Relaxed point defects in CdCu2O4 (I41/a)

Each is one defect in a periodic cell, named by the atoms that it adds and removes. Nearby atoms may have rearranged, and its site needn't be the most stable one. Unless it was free, the lattice is the bulk crystal's, which may come from another functional.

One O vacancy (Cd12Cu24O47, charge +2), relaxed in r2SCAN:
83
Lattice="-2.824 8.4719 -4.6774 2.824 8.4719 4.6774 8.4719 -2.824 -4.6774" pbc="T T T"
O 6.457 5.539 -7.745
Cu 4.233 7.073 -7.036
O 3.622 5.497 -6.33
Cd 5.63 4.268 -5.865
Cd 5.601 9.773 -5.722
O 6.895 0.597 -5.385
O 4.417 2.236 -5.373
O 1.239 6.251 -5.382
O 6.882 6.34 -5.4
O -1.256 7.848 -5.391
O 4.374 7.836 -5.376
O 6.838 11.772 -5.388
Cu 2.845 2.839 -4.663
Cu 8.404 5.649 -4.693
Cu 2.821 5.652 -4.684
Cu 2.803 8.464 -4.673
Cu 2.881 11.282 -4.681
Cu 8.448 11.253 -4.682
O 6.97 3.477 -3.986
O 4.405 5.045 -3.986
O 1.232 9.068 -3.971
O 6.919 9.066 -3.951
O 4.441 10.697 -3.945
Cd 5.671 1.427 -3.515
Cd -0.007 7.062 -3.543
Cd 5.628 7.071 -3.488
Cd 5.641 12.716 -3.474
O 7.693 0.207 -3.03
O 3.658 2.654 -3.04
O 2.023 5.825 -3.04
O 7.635 5.86 -3.045
O 3.624 8.319 -3.04
O 9.293 8.261 -3.048
O 2.069 11.421 -3.038
O 7.685 11.458 -3.034
O 3.617 13.965 -3.04
Cu -1.411 9.95 -2.363
Cu 4.235 -1.404 -2.336
Cu 4.257 4.232 -2.348
Cu 1.434 4.253 -2.314
Cu 7.084 4.271 -2.337
Cu 1.419 9.856 -2.332
Cu 4.233 9.888 -2.317
Cu 7.068 9.889 -2.319
Cu 9.794 4.172 -2.242
O -0.838 5.78 -1.691
O 0.741 13.945 -1.676
O 4.842 0.173 -1.635
O 0.821 2.675 -1.625
O 6.544 2.662 -1.641
O 4.868 5.806 -1.647
O 0.793 8.288 -1.623
O 6.429 8.326 -1.621
O -0.802 11.526 -1.647
O 4.84 11.464 -1.607
Cd 2.838 1.408 -1.174
Cd 2.871 7.057 -1.212
Cd 2.832 12.707 -1.176
Cd 8.449 7.088 -1.148
O 4.128 3.406 -0.718
O 1.599 5.066 -0.661
O 7.246 5.054 -0.689
O 4.032 9.074 -0.68
O 1.583 10.649 -0.69
Cu 0.085 5.906 -0.12
Cu 0.015 2.872 0.003
Cu 5.655 5.656 -0.004
Cu 5.629 8.485 0.015
Cu 0.012 11.29 -0.005
O 1.607 2.285 0.691
O 4.057 6.253 0.682
O 9.727 6.266 0.674
O 1.206 7.298 0.674
O 7.213 7.887 0.712
O 4.096 11.938 0.721
O 1.562 13.491 0.68
Cd 2.951 4.183 1.137
Cd 2.876 9.955 1.172
O 4.815 8.644 1.644
Cu 4.218 7.053 2.324
Cu 1.402 12.672 2.323
O 2.015 8.61 2.968
Cu 2.826 8.488 4.638

One Cu vacancy (Cd12Cu23O48, charge -3), relaxed in r2SCAN:
83
Lattice="-2.824 8.4719 -4.6774 2.824 8.4719 4.6774 8.4719 -2.824 -4.6774" pbc="T T T"
O 6.535 5.444 -7.632
Cu 7.063 7.03 -7.002
Cu 4.221 7.064 -7.02
O 3.626 5.477 -6.31
Cd 5.68 4.264 -5.886
Cd 5.666 9.892 -5.86
O 6.898 0.612 -5.368
O 4.411 2.216 -5.371
O 1.276 6.275 -5.361
O -1.134 7.789 -5.403
O 4.436 7.866 -5.357
O 6.89 11.933 -5.384
O 6.905 6.31 -5.332
Cu 8.458 -0.091 -4.681
Cu 2.825 2.825 -4.679
Cu 2.84 5.643 -4.665
Cu 2.851 8.478 -4.679
O 6.896 3.43 -3.993
O 4.421 5.004 -3.983
O 1.277 9.106 -3.983
O 6.89 9.116 -3.995
O 4.418 10.708 -3.988
Cd 5.734 12.785 -3.551
Cd 5.651 1.391 -3.521
Cd -0.055 7.098 -3.546
Cd 5.654 7.067 -3.503
O 7.68 0.159 -3.04
O 3.605 2.635 -3.026
O 9.271 2.643 -3.023
O 2.025 5.813 -3.022
O 7.667 5.808 -3.035
O 3.628 8.319 -3.025
O 9.238 8.324 -3.037
O 2.046 11.472 -3.025
O 7.692 11.477 -3.027
O 3.597 13.954 -3.027
Cu 4.237 -1.411 -2.339
Cu -1.411 4.236 -2.339
Cu 1.408 4.228 -2.333
Cu 4.233 4.213 -2.339
Cu 7.054 4.229 -2.347
Cu 1.419 9.893 -2.332
Cu 4.241 9.908 -2.34
Cu 7.065 9.893 -2.346
O 4.877 0.167 -1.653
O 0.782 2.643 -1.653
O 6.429 2.649 -1.654
O 4.846 5.802 -1.654
O 6.449 8.307 -1.657
O -0.796 11.479 -1.657
O 4.87 11.486 -1.654
O -0.763 5.797 -1.643
O 0.807 8.312 -1.645
O 0.795 13.962 -1.641
Cd 2.82 7.054 -1.177
Cd 2.824 12.73 -1.158
Cd 2.74 1.337 -1.129
Cd 8.53 7.024 -1.134
O 4.056 3.413 -0.691
O 1.585 5.005 -0.684
O 7.198 5.016 -0.696
O 4.053 9.116 -0.696
O 1.58 10.691 -0.686
Cu 5.649 2.825 -0.001
Cu 0.007 5.621 0.007
Cu 5.624 5.642 -0.001
Cu 0.001 8.473 -0.002
Cu 5.635 8.478 -0.014
Cu -0.004 11.323 -0.01
Cu 0.017 14.213 0.001
O 1.584 2.188 0.704
O 4.04 6.256 0.677
O 9.609 6.332 0.724
O 1.569 7.811 0.653
O 7.197 7.845 0.682
O 4.063 11.905 0.692
O 1.576 13.509 0.69
Cd 2.809 4.229 1.18
Cd 2.795 9.857 1.207
O 4.848 8.644 1.631
Cu 1.412 7.091 2.324
Cu 4.253 7.057 2.341
O 1.94 8.677 2.954

One Cu vacancy (Cd12Cu23O48, charge -1, atomic moments summing to 1.8 μB), loosely relaxed in r2SCAN:
83
Lattice="-2.824 8.4719 -4.6774 2.824 8.4719 4.6774 8.4719 -2.824 -4.6774" pbc="T T T"
O 6.561 5.452 -7.658
Cu 4.23 7.054 -7.049
O 3.648 5.477 -6.314
Cd 5.644 4.224 -5.861
Cd 5.652 9.884 -5.852
O 6.899 0.599 -5.383
O 4.404 2.206 -5.374
O 1.283 6.248 -5.38
O 6.901 6.25 -5.397
O -1.113 7.835 -5.379
O 4.43 7.862 -5.392
O 6.884 11.911 -5.369
Cu 2.826 2.824 -4.679
Cu 2.85 5.638 -4.674
Cu 2.853 8.472 -4.686
O 6.896 3.426 -3.984
O 4.425 5.021 -3.974
O 1.281 9.088 -3.976
O 6.892 9.09 -3.986
O 4.415 10.712 -3.979
Cd 5.649 1.398 -3.516
Cd 0.016 7.059 -3.549
Cd 5.646 7.062 -3.509
Cd 5.697 12.763 -3.537
O 7.675 0.152 -3.063
O 3.62 2.644 -3.037
O 9.278 2.65 -3.033
O 2.035 5.81 -3.035
O 7.655 5.814 -3.048
O 3.643 8.314 -3.041
O 9.261 8.314 -3.042
O 2.029 11.469 -3.035
O 7.67 11.477 -3.026
O 3.608 13.957 -3.035
Cu -1.397 9.886 -2.359
Cu 4.237 -1.411 -2.339
Cu -1.411 4.236 -2.34
Cu 1.414 4.234 -2.336
Cu 4.236 4.22 -2.336
Cu 7.05 4.233 -2.345
Cu 9.873 4.234 -2.323
Cu 1.423 9.888 -2.335
Cu 4.238 9.902 -2.342
Cu 7.06 9.887 -2.343
O 0.804 2.644 -1.653
O 4.867 0.164 -1.644
O 6.445 2.653 -1.644
O -0.787 5.807 -1.638
O 4.832 5.807 -1.637
O 0.82 8.306 -1.634
O 6.44 8.31 -1.645
O -0.804 11.469 -1.647
O 4.855 11.477 -1.643
O 0.8 13.968 -1.615
Cd 2.829 7.059 -1.171
Cd 2.827 12.723 -1.163
Cd 2.78 1.361 -1.145
Cd 8.459 7.062 -1.131
O 4.06 3.41 -0.7
O 1.583 5.03 -0.694
O 7.193 5.033 -0.705
O 4.05 9.1 -0.705
O 1.579 10.694 -0.696
Cu -0.011 2.745 -0.017
Cu 5.649 2.825 -0.001
Cu 0.003 5.632 0.004
Cu 5.622 5.649 0.007
Cu 0 8.471 -0.003
Cu 5.626 8.482 -0.005
Cu 0.001 11.312 -0.007
Cu 0.013 14.2 0.016
O 1.591 2.21 0.688
O 4.046 6.261 0.715
O 9.583 6.297 0.7
O 1.571 7.869 0.714
O 7.192 7.873 0.702
O 4.071 11.913 0.695
O 1.576 13.522 0.704
Cd 2.823 4.238 1.173
Cd 2.83 9.894 1.183
O 4.828 8.642 1.636
Cu 4.241 7.067 2.373
O 1.909 8.67 2.976

One interstitial Cu atom (Cd12Cu25O48, charge +1), relaxed in r2SCAN:
85
Lattice="-2.824 8.4719 -4.6774 2.824 8.4719 4.6774 8.4719 -2.824 -4.6774" pbc="T T T"
O 6.445 5.489 -7.701
Cu 4.203 7.029 -7.015
Cu 7.053 7.06 -7.004
O 3.625 5.44 -6.325
Cd 5.765 10.04 -6.224
Cd 5.658 4.229 -5.845
O 6.869 0.618 -5.384
O 1.244 6.26 -5.381
O -1.25 7.858 -5.371
O 6.903 11.957 -5.421
O 4.392 2.218 -5.338
O 6.931 6.241 -5.345
O 4.244 7.73 -5.324
Cu 8.436 0.011 -4.673
Cu 2.821 5.629 -4.69
Cu -2.815 8.488 -4.666
Cu 2.671 8.452 -4.68
Cu 2.82 11.281 -4.671
Cu 8.461 11.32 -4.677
Cu 2.813 2.831 -4.646
Cu 5.198 8.891 -4.127
O 6.931 3.408 -3.968
O 4.375 4.946 -3.974
O 1.131 9.104 -3.989
O 7.002 9.27 -4.012
O 4.395 10.739 -3.902
Cd 5.618 1.4 -3.514
Cd -0.023 7.049 -3.511
Cd 5.669 12.72 -3.515
Cd 5.793 6.656 -3.36
O 2.024 5.829 -3.059
O 9.279 8.302 -3.051
O 7.618 0.158 -3.032
O 3.597 2.599 -3.016
O 7.817 5.734 -2.993
O 3.53 8.399 -3.027
O 2.016 11.466 -3.038
O 7.677 11.52 -3.019
O 3.635 13.924 -3.034
Cu 1.408 4.256 -2.351
Cu 1.383 9.889 -2.354
Cu 4.2 4.162 -2.321
Cu 7.104 4.18 -2.318
Cu 7.101 9.928 -2.308
Cu 4.127 9.98 -2.23
O 4.77 0.159 -1.655
O -0.816 5.817 -1.656
O 0.807 8.301 -1.652
O 6.431 8.314 -1.683
O -0.796 11.469 -1.653
O 6.465 2.614 -1.629
O 0.788 2.692 -1.624
O 4.795 5.738 -1.595
O 4.842 11.512 -1.587
O 0.791 13.953 -1.634
Cd 2.756 1.404 -1.171
Cd 2.842 7.063 -1.17
Cd 2.805 12.73 -1.153
Cd 8.482 7.071 -1.149
O 4.048 3.367 -0.695
O 7.219 5.011 -0.691
O 1.601 5.066 -0.743
O 4.046 9.093 -0.653
O 1.595 10.673 -0.718
Cu 0.031 5.687 -0.053
Cu 5.644 5.61 0.022
Cu 0.067 8.468 -0.001
Cu 5.644 8.462 -0.017
Cu 0.033 11.306 -0.023
O 1.535 2.23 0.715
O 4.084 6.251 0.713
O 9.72 6.259 0.691
O 7.215 7.834 0.676
O 1.677 7.943 0.675
O 4.052 11.912 0.711
O 1.561 13.51 0.696
Cd 2.863 4.231 1.13
Cd 2.845 9.925 1.188
O 0.94 5.593 1.519
O 4.862 8.618 1.637
Cu 7.045 7.041 2.324
Cu 1.482 7.15 2.309
Cu 4.24 7.054 2.346
Cu 1.407 12.703 2.331
O 2.051 8.704 3.053

One interstitial Cu atom (Cd12Cu25O48, charge +2, atomic moments summing to 1 μB), loosely relaxed in r2SCAN:
85
Lattice="-2.824 8.4719 -4.6774 2.824 8.4719 4.6774 8.4719 -2.824 -4.6774" pbc="T T T"
O 6.452 5.481 -7.701
Cu 4.228 7.031 -7.005
Cu 7.057 7.053 -7.007
O 3.642 5.44 -6.328
Cd 5.775 10.044 -6.223
Cd 5.667 4.215 -5.846
O 6.869 0.607 -5.388
O 4.384 2.203 -5.357
O 1.255 6.267 -5.386
O -1.25 7.861 -5.375
O 6.902 11.959 -5.418
O 6.939 6.237 -5.344
O 4.252 7.718 -5.3
Cu 8.441 0.011 -4.673
Cu 2.827 5.631 -4.694
Cu -2.809 8.492 -4.662
Cu 2.659 8.453 -4.691
Cu 2.833 11.268 -4.669
Cu 8.46 11.321 -4.678
Cu 2.814 2.832 -4.642
Cu 5.141 8.883 -4.052
O 6.958 9.271 -4.052
O 6.937 3.395 -3.961
O 4.374 4.934 -3.978
O 1.127 9.105 -3.994
O 4.417 10.757 -3.875
Cd 5.623 1.393 -3.526
Cd -0.022 7.043 -3.51
Cd 5.679 12.741 -3.519
Cd 5.818 6.601 -3.365
O 2.031 5.834 -3.061
O 9.247 8.312 -3.06
O 7.627 0.156 -3.027
O 3.609 2.593 -3.021
O 7.832 5.719 -2.99
O 3.546 8.441 -3.047
O 2.023 11.464 -3.041
O 7.669 11.515 -3.022
O 3.637 13.922 -3.036
Cu 1.373 9.894 -2.357
Cu 4.215 4.155 -2.324
Cu 7.115 4.167 -2.31
Cu 1.413 4.261 -2.348
Cu 7.07 9.929 -2.333
Cu 9.875 9.878 -2.347
Cu 4.101 10.022 -2.199
O 4.773 0.156 -1.666
O -0.811 5.81 -1.652
O 0.824 8.303 -1.652
O 6.4 8.316 -1.712
O -0.803 11.468 -1.667
O 6.48 2.596 -1.62
O 0.791 2.696 -1.623
O 4.795 5.738 -1.597
O 4.831 11.538 -1.57
O 0.791 13.955 -1.634
Cd 2.753 1.405 -1.178
Cd 2.843 7.052 -1.158
Cd 8.478 7.071 -1.153
Cd 2.799 12.747 -1.145
O 4.072 3.359 -0.695
O 7.223 5.007 -0.688
O 1.608 5.067 -0.74
O 1.575 10.686 -0.72
O 4.02 9.106 -0.645
Cu 5.648 5.608 0.02
Cu 0.036 5.681 -0.049
Cu 0.077 8.46 0
Cu 5.626 8.466 -0.029
Cu 0.009 11.306 -0.037
O 1.539 2.226 0.713
O 4.089 6.248 0.713
O 9.729 6.277 0.703
O 7.198 7.837 0.662
O 1.685 7.946 0.681
O 4.058 11.913 0.718
O 1.556 13.512 0.699
Cd 2.867 4.234 1.124
Cd 2.83 9.936 1.203
O 0.949 5.596 1.521
O 4.861 8.616 1.628
Cu 7.043 7.04 2.314
Cu 4.239 7.054 2.344
Cu 1.486 7.152 2.314
O 2.044 8.71 3.064

One interstitial Cd atom (Cd13Cu24O48, charge +2), loosely relaxed in r2SCAN:
85
Lattice="-2.824 8.4719 -4.6774 2.824 8.4719 4.6774 8.4719 -2.824 -4.6774" pbc="T T T"
O 6.44 5.52 -7.687
Cu 4.153 7.008 -7.018
Cu 7.045 7.085 -6.981
O 3.598 5.407 -6.354
Cd 5.787 10.102 -6.313
Cd 5.671 4.252 -5.833
O 6.869 0.625 -5.381
O 1.224 6.272 -5.404
O -1.256 7.866 -5.378
O 6.906 11.975 -5.43
O 4.405 2.237 -5.31
O 6.926 6.273 -5.301
O 4.088 7.618 -5.305
Cu 8.427 0.019 -4.651
Cu 2.793 5.624 -4.712
Cu 2.579 8.452 -4.671
Cu 2.806 11.267 -4.676
Cu 8.471 11.355 -4.668
Cu 2.809 2.825 -4.642
Cd 5.336 8.749 -4.086
O 6.956 3.402 -3.951
O 4.315 4.876 -3.983
O 1.054 9.124 -3.996
O 7.247 9.454 -4.015
O 4.372 10.771 -3.889
Cd 5.61 1.388 -3.508
Cd -0.043 7.053 -3.511
Cd 5.661 12.722 -3.531
Cd 5.842 6.358 -3.301
O 1.998 5.829 -3.084
O 9.364 8.292 -3.066
O 7.602 0.145 -2.997
O 3.572 2.561 -3.008
O 7.902 5.696 -2.957
O 3.4 8.437 -2.992
O 2.005 11.462 -3.047
O 7.709 11.611 -2.989
O 3.625 13.921 -3.041
Cu 1.399 4.259 -2.361
Cu 1.359 9.885 -2.367
Cu 4.159 4.12 -2.31
Cu 7.153 4.143 -2.289
Cu -1.401 4.24 -2.346
Cu 7.19 10.003 -2.284
Cu 4.081 10.008 -2.215
O 6.436 8.367 -1.762
O 4.716 0.167 -1.663
O -0.829 5.83 -1.65
O 0.774 8.307 -1.658
O 6.464 2.59 -1.624
O 0.784 2.704 -1.603
O 4.735 5.703 -1.571
O -0.795 11.487 -1.622
O 4.857 11.512 -1.588
O 0.791 13.955 -1.625
Cd 2.714 1.398 -1.177
Cd 2.826 7.065 -1.178
Cd 8.498 7.086 -1.157
Cd 2.81 12.74 -1.156
O 1.608 5.077 -0.766
O 4.033 3.33 -0.688
O 7.208 5.011 -0.684
O 4.047 9.097 -0.657
O 1.642 10.642 -0.739
Cu 0.046 5.7 -0.069
Cu 5.651 8.465 -0.059
Cu 0.014 0.031 0.017
Cu 5.626 5.592 0.027
Cu 0.085 8.476 0.007
Cu 0.13 11.32 -0.032
O 7.212 7.829 0.639
O 1.525 2.252 0.741
O 4.074 6.24 0.72
O 9.722 6.275 0.686
O 1.704 7.962 0.662
O 4.045 11.903 0.707
O 1.575 13.529 0.7
Cd 2.869 4.23 1.123
Cd 2.886 9.915 1.199
O 0.996 5.624 1.477
O 4.878 8.595 1.605
Cu 4.238 7.048 2.343
Cu 7.017 7.049 2.299
Cu 1.499 7.172 2.3
O 2.062 8.72 3.059

O in place of one Cu atom (Cd12Cu23O49, charge -1), loosely relaxed in r2SCAN:
84
Lattice="-2.824 8.4719 -4.6774 2.824 8.4719 4.6774 8.4719 -2.824 -4.6774" pbc="T T T"
O 6.585 5.432 -7.554
Cu 4.189 7.056 -7.052
Cu 7.095 7.028 -6.955
O 3.594 5.483 -6.312
Cd 5.666 4.275 -5.866
Cd 5.64 9.846 -5.854
O 6.904 0.582 -5.384
O 4.419 2.226 -5.386
O 1.22 6.289 -5.372
O -1.287 7.88 -5.45
O 4.416 7.852 -5.39
O 6.859 11.846 -5.392
O 6.96 6.324 -5.277
Cu 2.84 2.837 -4.697
Cu 8.462 2.8 -4.682
Cu 2.805 5.664 -4.675
Cu 2.834 8.467 -4.69
Cu 8.472 8.488 -4.675
Cu 8.468 11.333 -4.68
O 6.894 3.446 -3.986
O 4.393 5.041 -3.989
O 1.253 9.071 -3.975
O 6.892 9.085 -3.974
O 4.406 10.7 -3.997
Cd 5.657 1.406 -3.527
Cd -0.053 7.091 -3.471
Cd 5.652 7.063 -3.509
Cd 5.705 12.753 -3.536
O 7.666 0.142 -3.065
O 3.622 2.653 -3.051
O 3.64 8.307 -3.054
O 2.026 11.463 -3.052
O 9.257 2.622 -3.049
O 2.004 5.826 -3.031
O 7.736 5.804 -2.98
O 9.28 8.272 -3.037
O 7.683 11.465 -3.039
O 3.588 13.967 -3.035
Cu 4.233 4.23 -2.352
Cu 4.236 9.898 -2.36
Cu 1.409 4.233 -2.344
Cu 7.064 4.228 -2.335
Cu 1.416 9.886 -2.339
Cu 7.061 9.891 -2.347
O 0.812 2.631 -1.659
O 6.434 2.648 -1.659
O 4.854 5.807 -1.658
O 4.859 11.475 -1.66
O 0.785 13.97 -1.659
O 4.836 0.181 -1.642
O -0.799 5.777 -1.636
O 0.851 8.312 -1.593
O 6.433 8.315 -1.648
O -0.801 11.499 -1.63
Cd 2.822 7.056 -1.183
Cd 2.822 12.728 -1.181
Cd 2.8 1.417 -1.148
Cd 8.432 7.088 -1.12
O 4.061 3.43 -0.71
O 1.573 5.02 -0.701
O 7.207 5.016 -0.693
O 4.042 9.1 -0.727
O 1.581 10.718 -0.714
Cu 0.007 2.74 -0.006
Cu 5.643 2.819 -0.017
Cu 5.633 5.637 -0.01
Cu 0.052 8.476 0.05
Cu 5.614 8.49 -0.019
O 1.594 2.181 0.727
O 4.048 6.24 0.659
O 9.479 6.318 0.705
O 1.632 7.865 0.745
O 7.174 7.893 0.698
O 4.082 11.93 0.676
O 1.575 13.512 0.689
Cd 2.846 9.937 1.11
Cd 2.803 4.201 1.168
O 4.815 8.65 1.61
Cu 1.428 6.993 2.345
Cu 4.233 7.049 2.285
Cu 7.051 7.072 2.333
Cu 1.413 12.685 2.333
O 2.168 8.561 3.042
O 2.829 8.422 4.236

O in place of one Cd atom (Cd11Cu24O49, charge -2), loosely relaxed in r2SCAN:
84
Lattice="-2.824 8.4719 -4.6774 2.824 8.4719 4.6774 8.4719 -2.824 -4.6774" pbc="T T T"
O 6.453 5.473 -7.708
Cu 4.225 7.105 -7.012
O 3.629 5.526 -6.308
Cd 5.659 4.331 -5.765
Cd 5.636 9.857 -5.826
O 6.855 0.593 -5.39
O 4.386 2.163 -5.368
O 1.251 6.288 -5.382
O 6.969 6.251 -5.383
O -1.246 7.811 -5.374
O 4.336 7.923 -5.392
O 6.892 11.939 -5.386
Cu 8.443 0 -4.695
Cu 2.829 5.663 -4.67
Cu -2.805 8.463 -4.678
Cu 2.752 8.507 -4.721
O 7.037 9.374 -4.089
O 6.897 3.424 -3.985
O 4.311 4.878 -3.992
O 1.156 9.093 -4.028
O 4.405 10.737 -4.014
Cd 5.622 1.405 -3.526
Cd -0.006 7.045 -3.509
Cd 5.658 12.744 -3.517
O 9.268 8.299 -3.057
O 7.663 0.204 -3.047
O 3.558 2.566 -3.032
O 9.272 2.643 -3.04
O 7.828 5.74 -3.02
O 2.002 5.805 -3.046
O 3.408 8.439 -3.032
O 2.024 11.447 -3.035
O 7.732 11.631 -3.017
O 3.62 13.931 -3.033
O 5.934 7.565 -2.704
Cu 1.393 4.222 -2.36
Cu 7.052 4.242 -2.357
Cu 1.401 9.851 -2.366
Cu 4.219 9.924 -2.387
Cu 7.119 10.019 -2.409
Cu 4.178 4.14 -2.328
Cu -1.401 9.866 -2.343
O 6.542 8.293 -1.75
O 4.806 0.175 -1.699
O 0.758 2.647 -1.668
O 6.395 2.673 -1.666
O 0.821 8.262 -1.67
O -0.787 11.447 -1.671
O 4.885 11.479 -1.67
O 4.79 5.683 -1.606
O -0.812 5.801 -1.637
O 0.789 13.91 -1.642
Cd 2.761 1.373 -1.188
Cd 2.894 7.039 -1.244
Cd 8.543 6.989 -1.184
Cd 2.825 12.694 -1.174
O 4.075 9.093 -0.758
O 4.012 3.356 -0.684
O 1.566 5.006 -0.711
O 7.214 5.037 -0.712
O 1.573 10.622 -0.709
Cu 5.622 2.816 -0.013
Cu -0.001 5.633 -0.005
Cu 5.62 5.589 0.006
Cu 0.059 8.441 -0.019
Cu 5.63 8.465 -0.034
Cu 0.004 11.295 -0.029
Cu 5.642 11.278 -0.011
Cu 0.006 14.155 0.002
O 7.222 7.803 0.629
O 1.539 2.198 0.68
O 4.047 6.22 0.693
O 9.747 6.277 0.697
O 1.645 7.811 0.659
O 4.049 11.893 0.672
O 1.587 13.509 0.695
Cd 2.828 9.859 1.126
Cd 2.802 4.21 1.158
O 4.819 8.597 1.632
Cu 4.225 7.018 2.334
Cu 7.056 7.049 2.307
Cu 1.424 7.055 2.319
Cu 1.407 12.697 2.331
O 2.064 8.627 3.02

O in place of one Cd atom (Cd11Cu24O49, charge -1, atomic moments summing to 0.9 μB), loosely relaxed in r2SCAN:
84
Lattice="-2.824 8.4719 -4.6774 2.824 8.4719 4.6774 8.4719 -2.824 -4.6774" pbc="T T T"
O 6.463 5.464 -7.714
Cu 4.233 7.089 -7.02
O 3.636 5.515 -6.304
Cd 5.664 4.337 -5.757
Cd 5.629 9.862 -5.842
O 6.858 0.587 -5.395
O 1.256 6.287 -5.391
O 6.968 6.257 -5.382
O -1.231 7.833 -5.388
O 4.36 7.911 -5.406
O 6.89 11.945 -5.384
Cu 8.446 -0.005 -4.698
Cu 8.467 2.813 -4.68
Cu 2.832 5.66 -4.667
Cu -2.796 8.465 -4.682
Cu 2.783 8.492 -4.717
Cu 8.473 11.335 -4.672
O 7.052 9.405 -4.11
O 6.891 3.422 -3.981
O 4.317 4.884 -3.982
O 1.195 9.086 -4.01
O 4.406 10.738 -3.998
Cd 5.637 1.403 -3.523
Cd -0.001 7.052 -3.506
Cd 5.649 12.75 -3.517
O 7.662 0.193 -3.056
O 3.502 8.402 -3.052
O 3.583 2.558 -3.05
O 9.273 2.648 -3.041
O 7.819 5.75 -3.015
O 1.996 5.809 -3.05
O 9.245 8.307 -3.048
O 2.025 11.454 -3.034
O 7.717 11.625 -3.01
O 3.625 13.929 -3.031
O 5.854 7.57 -2.72
Cu 1.394 4.226 -2.358
Cu 7.05 4.244 -2.357
Cu 1.407 9.861 -2.359
Cu 4.205 9.929 -2.373
Cu 7.12 10.022 -2.429
Cu 4.18 4.133 -2.327
Cu -1.403 9.865 -2.345
Cu 9.87 9.88 -2.345
O 6.43 8.322 -1.801
O 4.813 0.164 -1.688
O 0.769 2.646 -1.667
O 6.404 2.668 -1.659
O 0.831 8.272 -1.661
O -0.787 11.442 -1.668
O 4.871 11.48 -1.662
O 4.761 5.672 -1.58
O -0.817 5.803 -1.632
O 0.787 13.923 -1.634
Cd 2.781 1.376 -1.179
Cd 2.871 7.034 -1.238
Cd 8.548 6.979 -1.188
Cd 2.823 12.703 -1.166
O 4.014 3.338 -0.689
O 1.562 5.014 -0.711
O 7.205 5.043 -0.716
O 4.06 9.08 -0.741
O 1.577 10.636 -0.707
O 7.193 10.599 -0.706
Cu 5.625 2.81 -0.01
Cu 5.615 5.58 0.015
Cu 0.057 8.448 -0.012
Cu 5.622 8.448 -0.029
Cu 0.011 11.301 -0.03
Cu 5.641 11.274 -0.017
O 7.211 7.815 0.62
O 1.544 2.2 0.679
O 4.045 6.218 0.7
O 9.747 6.26 0.693
O 1.643 7.823 0.667
O 4.058 11.894 0.678
O 1.585 13.52 0.7
Cd 2.82 9.868 1.136
Cd 2.799 4.21 1.156
O 4.84 8.594 1.62
Cu 4.23 7.019 2.331
Cu 7.056 7.049 2.303
Cu 1.426 7.058 2.321
O 2.077 8.629 3.017

O in place of one Cd atom (Cd11Cu24O49, charge +1, atomic moments summing to 2.7 μB), loosely relaxed in r2SCAN:
84
Lattice="-2.824 8.4719 -4.6774 2.824 8.4719 4.6774 8.4719 -2.824 -4.6774" pbc="T T T"
O 6.44 5.491 -7.727
Cu 4.252 7.022 -7.025
O 3.619 5.468 -6.319
Cd 5.7 9.989 -5.868
Cd 5.659 4.246 -5.82
O 6.894 0.603 -5.369
O 4.417 2.247 -5.368
O 6.93 6.184 -5.424
O 1.233 6.273 -5.377
O -1.261 7.861 -5.387
O 6.906 11.955 -5.373
O 4.472 7.837 -5.249
Cu 8.473 0.007 -4.661
Cu 2.826 2.827 -4.675
Cu 2.783 5.62 -4.685
Cu 8.445 8.473 -4.665
Cu 2.753 8.499 -4.612
O 5.185 7.26 -4.284
O 6.902 3.428 -3.985
O 4.315 4.931 -4.001
O 1.164 9.089 -3.994
O 6.936 9.22 -3.995
O 4.4 10.659 -4
Cd 5.66 1.415 -3.515
Cd -0.031 7.045 -3.505
Cd 5.628 12.714 -3.52
O 9.301 2.678 -3.055
O 1.992 5.809 -3.052
O 7.684 0.144 -2.998
O 3.613 2.628 -3.03
O 7.769 5.769 -3.02
O 9.272 8.306 -3.042
O 3.437 8.393 -2.959
O 2.025 11.455 -3.037
O 7.681 11.521 -3.032
O 3.622 13.961 -3.045
Cu 7.052 4.247 -2.358
Cu 4.245 -1.413 -2.342
Cu 1.402 4.234 -2.34
Cu 4.22 4.212 -2.329
Cu -1.403 9.882 -2.347
Cu 1.397 9.879 -2.343
Cu 4.239 9.891 -2.336
Cu 7.074 9.946 -2.332
Cu 9.883 9.878 -2.335
O 4.942 0.13 -1.635
O 0.787 2.662 -1.631
O 6.443 2.661 -1.65
O -0.803 5.809 -1.64
O 4.828 5.77 -1.633
O 0.794 8.302 -1.641
O 6.477 8.381 -1.632
O -0.832 11.462 -1.625
O 4.867 11.467 -1.648
O 0.8 13.946 -1.637
Cd 2.799 1.403 -1.194
Cd 2.871 7.035 -1.188
Cd 8.412 7.076 -1.214
Cd 2.814 12.7 -1.175
O 4.062 3.407 -0.698
O 1.584 5.038 -0.708
O 7.216 5.037 -0.711
O 4.085 9.1 -0.695
O 1.544 10.668 -0.697
Cu -0.004 0.014 -0.008
Cu 5.646 2.816 -0.006
Cu 5.638 5.632 -0.01
Cu 0.011 5.654 -0.012
Cu 0.037 8.472 0.014
Cu 5.666 8.495 -0.007
Cu 0.006 14.137 0.005
O 1.583 2.226 0.701
O 4.064 6.24 0.694
O 9.707 6.281 0.685
O 1.623 7.87 0.684
O 7.243 7.882 0.7
O 4.065 11.898 0.696
O 1.577 13.503 0.701
Cd 2.829 4.234 1.169
Cd 2.827 9.89 1.163
O 4.855 8.623 1.633
Cu 1.422 7.087 2.332
Cu 4.232 7.052 2.329
O 2.011 8.669 3.04
